Relaxed structures: P63/mmc Ti2GaN(0001) on P63/mmc WSe2(0001)

4 cells of Ti2GaN(0001) on 3 of WSe2(0001), with [2-1-10] along [1-100]; the film is strained by −4.5% and −4.5% in the plane and +2.5% along its normal. The learned potential PET-MAD placed the film on the substrate, for up to three pairs of terminations. DFT then relaxed up to 6 Å on each side of the interface, with the rest of the substrate held and the rest of the film rigid, and the same atoms of each slab alone.

The interface (8 Ga, 8 N, 24 Se, 16 Ti and 12 W atoms), relaxed in r2SCAN+rVV10:
68
Lattice="0 5.7146 0 -4.949 -2.8573 0 0 0 50.4" pbc="T T F"
Se -4.942 0.946 6.825
Se -1.643 0.946 6.825
Se -3.293 3.803 6.825
W -4.945 -0.959 8.488
W -3.296 1.898 8.488
W -1.646 4.755 8.488
Se -4.945 0.945 10.149
Se -1.646 0.945 10.149
Se -3.295 3.802 10.149
Se -1.65 -0.952 13.465
Se -3.299 1.905 13.465
Se 0 1.905 13.465
W -3.299 -1.905 15.131
W -1.65 0.952 15.131
W 0 3.81 15.131
Se -1.65 -0.952 16.797
Se -3.299 1.905 16.797
Se 0 1.905 16.797
Se -3.299 -1.905 20.006
Se -1.65 0.952 20.006
Se 0 3.81 20.006
W -1.65 -0.952 21.673
W -3.299 1.905 21.673
W 0 1.905 21.673
Se -3.299 -1.905 23.339
Se -1.65 0.952 23.339
Se 0 3.81 23.339
Se -1.648 -0.935 26.545
Se -4.948 -0.936 26.599
Se -3.297 1.92 26.57
W -1.666 0.942 28.227
W -3.265 3.823 28.226
W -0.013 3.855 28.225
Se -1.648 -0.937 29.864
Se -4.944 -0.936 30.044
Se -3.298 1.92 30.023
Ti -4.114 -2.363 32.268
Ti -4.133 0.48 32.26
Ti -1.639 1.901 32.264
Ti -1.644 -0.942 32.363
N -3.3 -0.934 33.493
N -0.809 0.492 33.495
N -3.292 1.918 33.466
N -0.819 3.336 33.492
Ti -4.94 -0.935 34.682
Ti -2.47 0.503 34.677
Ti -4.928 1.921 34.68
Ti -2.468 3.343 34.676
Ga -4.117 -2.369 36.891
Ga -1.643 -0.94 36.891
Ga -4.117 0.489 36.891
Ga -1.643 1.917 36.891
Ti -4.944 -0.94 39.065
Ti -2.469 0.489 39.065
Ti -4.944 1.917 39.065
Ti -2.469 3.346 39.065
N -3.293 -0.94 40.265
N -0.818 0.489 40.265
N -3.293 1.918 40.265
N -0.818 3.346 40.265
Ti -4.116 -2.369 41.459
Ti -1.641 -0.94 41.459
Ti -4.116 0.488 41.459
Ti -1.641 1.917 41.459
Ga -4.935 -0.94 43.661
Ga -2.46 0.489 43.661
Ga -4.935 1.917 43.661
Ga -2.46 3.346 43.661

The strained slab of P63/mmc Ti2GaN(0001) alone (8 Ga, 8 N and 16 Ti atoms), relaxed in r2SCAN+rVV10:
32
Lattice="0 5.7146 0 -4.949 -2.8573 0 0 0 25.6" pbc="T T F"
Ti -4.115 -2.355 7.122
Ti -1.641 -0.926 7.122
Ti -4.115 0.502 7.122
Ti -1.641 1.931 7.122
N -3.291 -0.926 8.303
N -0.816 0.502 8.303
N -3.291 1.931 8.303
N -0.816 3.36 8.303
Ti -4.94 -0.926 9.496
Ti -2.466 0.502 9.496
Ti -4.94 1.931 9.496
Ti -2.466 3.36 9.496
Ga -4.115 -2.356 11.707
Ga -1.641 -0.927 11.707
Ga -4.115 0.502 11.707
Ga -1.641 1.93 11.707
Ti -4.942 -0.927 13.882
Ti -2.467 0.502 13.882
Ti -4.942 1.93 13.882
Ti -2.467 3.359 13.882
N -3.291 -0.927 15.081
N -0.816 0.502 15.081
N -3.291 1.931 15.081
N -0.816 3.359 15.081
Ti -4.114 -2.356 16.276
Ti -1.639 -0.927 16.276
Ti -4.114 0.501 16.276
Ti -1.639 1.93 16.276
Ga -4.933 -0.927 18.478
Ga -2.458 0.502 18.478
Ga -4.933 1.93 18.478
Ga -2.458 3.359 18.478
